Relaxed structures from a DFT study of interstitial F in amorphous In-Zn oxide (In:Zn = 1:2)

They can include metastable forms and reference structures, such as a clean host or a free molecule. Learned potentials proposed many of the starting structures, and made any amorphous part.

A periodic cell (FIn24O84Zn48, charge -1), relaxed in r2SCAN:
157
Lattice="12.6061 0 0 0 12.6061 0 0 0 12.6061" pbc="T T T"
O 4.62 4.483 0.105
Zn 4.942 8.366 0.282
O 12.56 8.395 0.318
Zn 4.369 12.365 0.287
In 8.045 10.001 0.407
O 10.215 10.322 0.513
Zn 1.28 11.946 0.457
Zn 11.729 6.691 0.625
O 5.951 9.972 0.551
O 9.562 5.04 0.684
Zn 8.066 3.829 0.905
O 12.522 4.96 0.899
In 11.855 1.547 0.957
O 4.223 1.718 1.125
O 6.941 5.539 1.118
Zn 2.551 2.725 1.181
Zn 8.721 0.689 1.521
In 8.575 6.83 1.506
O 1.239 1.251 1.638
O 7.539 2.255 1.849
O 1.96 7.179 1.772
O 0.783 10.712 1.86
In 5.019 5.157 2.029
Zn 11.377 10.977 2.002
O 7.85 11.579 1.951
O 10.652 0.193 2.145
Zn 1.425 5.328 2.11
O 4.969 7.334 2.149
Zn 0.771 8.767 2.083
O 10.735 2.805 2.155
Zn 5.899 10.992 2.22
O 4.133 11.854 2.181
O 10.598 6.841 2.35
O 2.938 4.219 2.448
O 8.055 8.733 2.356
In 10.982 4.747 2.568
Zn 2.489 11.132 2.824
Zn 4.437 1.07 2.928
Zn 3.281 7.608 3.148
Zn 8.731 10.414 3.291
In 6.452 8.116 3.541
Zn 1.365 1.136 3.59
Zn 10.723 1.515 3.632
O 10.695 10.007 3.582
O 5.376 4.01 3.708
O 0.2 4.977 3.66
F 7.84 6.431 3.696
Zn 11.035 8.079 3.743
O 3.008 9.461 3.71
In 6.939 2.509 3.832
O 0.4 8.277 3.997
O 6.091 10.217 3.98
O 3.108 1.803 4.243
O 5.729 0.854 4.37
O 8.977 1.725 4.434
O 1.413 11.822 4.41
O 12.409 1.776 4.569
In 3.348 4.005 4.624
O 2.873 6.242 4.576
Zn 0.921 6.518 4.683
O 10.33 4.531 4.856
Zn 4.425 9.694 5.104
In 1.401 9.783 5.141
O 5.322 7.874 5.223
O 8.697 10.846 5.195
Zn 6.325 11.732 5.236
In 12.379 3.779 5.428
Zn 9.119 0.17 5.506
O 7.277 3.403 5.698
Zn 9.584 6.146 5.734
O 10.55 7.918 5.665
Zn 0.171 0.068 5.79
Zn 9.262 3.213 5.794
In 10.602 10.153 5.767
In 3.793 0.749 5.949
O 1.784 3.645 6.095
O 4.475 11.395 6.119
O 10.902 12.554 6.314
O 0.218 5.849 6.379
In 3.815 6.921 6.377
O 2.78 8.873 6.419
O 4.361 4.701 6.467
In 6.404 5.143 6.508
O 7.466 0.021 6.612
O 7.908 6.539 6.628
O 12.539 10.306 6.558
O 1.846 0.503 6.853
Zn 11.618 7.147 7.165
Zn 8.133 10.879 7.224
Zn 6.86 8.112 7.333
In 7.024 1.887 7.363
O 11.973 2.796 7.404
O 6.524 9.944 7.37
O 4.863 1.719 7.47
O 9.144 2.455 7.574
Zn 1.274 2.203 7.67
O 10.293 5.769 7.729
Zn 10.655 1.209 7.841
O 5.484 6.836 7.776
O 9.907 10.268 7.837
In 1.466 5.065 7.871
Zn 4.803 10.512 7.931
O 6.546 3.885 8.246
O 2.678 6.715 8.22
Zn 2.047 8.662 8.23
In 4.449 3.636 8.511
Zn 10.98 4.116 8.513
Zn 2.209 12.152 8.516
Zn 8.742 6.446 8.565
O 0.036 8.05 8.57
In 12.01 10.089 8.636
O 2.39 3.456 8.782
O 8.083 8.196 9.104
O 3.914 9.091 9.116
O 1.436 10.457 9.18
O 4.063 11.808 9.211
O 12.578 4.903 9.449
O 1.403 1.043 9.469
O 7.158 1.373 9.505
In 4.477 7.14 9.586
Zn 9.055 9.752 9.566
O 10.798 0.517 9.713
Zn 5.207 0.679 9.685
In 7.823 3.492 9.798
O 9.875 3.719 10.147
O 4.525 5.138 10.069
Zn 12.599 6.816 10.052
O 4.435 2.343 10.329
O 8.04 5.674 10.28
Zn 2.523 2.227 10.431
O 10.916 9.913 10.393
Zn 12.554 0.879 10.569
In 3.138 10.351 10.636
Zn 10.137 2.02 10.938
Zn 7.563 7.582 10.858
Zn 7.587 0.168 11.04
O 8.335 10.951 10.984
Zn 9.698 5.379 11.333
O 1.591 6.141 11.264
O 11.121 6.695 11.317
Zn 3.184 4.934 11.445
O 5.722 7.309 11.368
In 0.28 4.356 11.509
In 10.363 11.689 11.477
O 11.922 2.502 11.681
Zn 6.149 5.388 11.74
O 5.803 0.38 11.757
O 7.117 3.52 11.754
O 2.773 11.912 11.931
O 2.081 3.337 11.954
Zn 10.793 8.72 11.987
O 3.255 8.765 11.975
O 9.186 0.82 12.131
In 5.409 2.46 12.218
O 12.216 12.458 12.198
O 8.751 8.065 12.315
Zn 1.791 7.664 12.447

A periodic cell (FIn24O84Zn48, charge -1), relaxed in HSE06:
157
Lattice="12.6061 0 0 0 12.6061 0 0 0 12.6061" pbc="T T T"
O 4.623 4.489 0.099
Zn 4.94 8.373 0.254
O 12.55 8.383 0.333
Zn 4.331 12.392 0.276
In 8.063 9.996 0.417
Zn 1.255 11.913 0.428
O 10.218 10.334 0.506
Zn 11.708 6.683 0.624
O 5.982 9.946 0.556
O 9.555 5.042 0.697
Zn 8.05 3.832 0.904
O 12.529 4.967 0.901
In 11.873 1.552 0.962
O 4.226 1.731 1.108
O 6.939 5.546 1.105
Zn 2.553 2.733 1.176
Zn 8.727 0.683 1.527
In 8.572 6.826 1.508
O 1.241 1.267 1.645
O 1.962 7.189 1.783
O 7.573 2.265 1.881
O 0.784 10.714 1.858
O 7.863 11.566 1.947
In 5.026 5.151 2.02
Zn 11.367 10.987 2.015
O 10.668 0.212 2.141
Zn 1.427 5.341 2.125
O 4.965 7.315 2.145
Zn 0.772 8.768 2.093
O 10.777 2.822 2.153
Zn 5.901 10.987 2.206
O 4.135 11.861 2.168
O 2.939 4.224 2.449
O 10.584 6.827 2.362
O 8.052 8.712 2.368
In 10.995 4.752 2.572
Zn 2.49 11.132 2.826
Zn 4.433 1.077 2.919
Zn 3.288 7.607 3.156
Zn 8.715 10.393 3.307
In 6.433 8.113 3.523
Zn 1.367 1.15 3.596
Zn 10.727 1.54 3.625
O 10.69 10.002 3.589
O 5.37 3.989 3.678
O 0.193 4.988 3.668
F 7.787 6.418 3.689
O 2.997 9.465 3.711
In 6.946 2.508 3.839
Zn 11.034 8.076 3.751
O 0.399 8.278 4.008
O 6.103 10.217 3.97
O 5.741 0.862 4.342
O 3.118 1.8 4.255
O 8.987 1.716 4.44
O 1.404 11.814 4.413
O 12.413 1.789 4.577
In 3.359 4.008 4.617
O 2.874 6.236 4.581
Zn 0.927 6.518 4.698
O 10.342 4.524 4.878
Zn 4.425 9.704 5.09
In 1.396 9.783 5.14
O 5.292 7.88 5.187
O 8.717 10.845 5.205
Zn 6.314 11.755 5.216
In 12.386 3.787 5.43
Zn 9.135 0.173 5.528
O 7.272 3.4 5.698
O 10.551 7.91 5.673
Zn 0.174 0.081 5.781
Zn 9.258 3.2 5.79
Zn 9.599 6.137 5.77
In 10.602 10.139 5.772
In 3.792 0.751 5.954
O 1.789 3.663 6.074
O 4.479 11.405 6.11
O 10.918 12.552 6.331
O 4.383 4.705 6.449
O 0.22 5.845 6.392
In 3.823 6.925 6.361
O 2.77 8.871 6.408
In 6.414 5.131 6.519
O 7.462 0.025 6.601
O 7.91 6.515 6.649
O 12.528 10.265 6.558
O 1.857 0.508 6.853
Zn 11.627 7.147 7.175
Zn 8.124 10.875 7.198
O 4.874 1.732 7.443
In 7.03 1.88 7.366
O 11.976 2.812 7.402
Zn 6.883 8.103 7.377
O 6.529 9.931 7.403
O 9.133 2.437 7.567
Zn 1.273 2.207 7.656
Zn 10.654 1.215 7.847
O 10.303 5.779 7.757
O 5.481 6.839 7.757
O 9.909 10.264 7.835
In 1.472 5.064 7.864
Zn 4.803 10.507 7.93
O 2.686 6.701 8.189
Zn 2.046 8.652 8.216
O 6.551 3.878 8.251
In 4.456 3.633 8.491
Zn 10.996 4.124 8.531
Zn 2.199 12.162 8.53
Zn 8.74 6.431 8.589
O 0.042 8.044 8.587
In 12.011 10.071 8.632
O 2.405 3.458 8.745
O 8.102 8.19 9.124
O 3.898 9.073 9.12
O 1.425 10.459 9.175
O 4.057 11.797 9.209
O 1.391 1.057 9.469
O 7.154 1.371 9.502
O 12.605 4.89 9.465
In 4.481 7.128 9.556
Zn 9.064 9.763 9.568
O 10.793 0.529 9.725
Zn 5.203 0.669 9.696
In 7.81 3.481 9.806
O 4.508 5.137 10.042
O 9.851 3.712 10.145
Zn 12.597 6.801 10.065
O 4.431 2.346 10.306
O 8.023 5.664 10.299
Zn 2.518 2.254 10.401
O 10.928 9.936 10.39
Zn 12.543 0.895 10.569
In 3.121 10.338 10.619
Zn 7.564 7.584 10.871
Zn 10.144 2.023 10.952
O 8.341 10.952 10.994
Zn 7.58 0.168 11.053
Zn 9.688 5.371 11.345
O 1.591 6.146 11.278
O 11.109 6.692 11.319
O 5.709 7.306 11.337
Zn 3.188 4.943 11.435
In 0.294 4.36 11.527
In 10.356 11.699 11.48
O 5.785 0.391 11.748
O 11.924 2.518 11.696
Zn 6.152 5.391 11.738
O 7.103 3.502 11.752
O 2.086 3.343 11.941
O 2.758 11.885 11.917
Zn 10.808 8.739 11.984
O 3.24 8.787 11.982
O 9.18 0.817 12.131
In 5.384 2.469 12.189
O 12.203 12.472 12.196
O 8.75 8.065 12.331
Zn 1.79 7.668 12.461
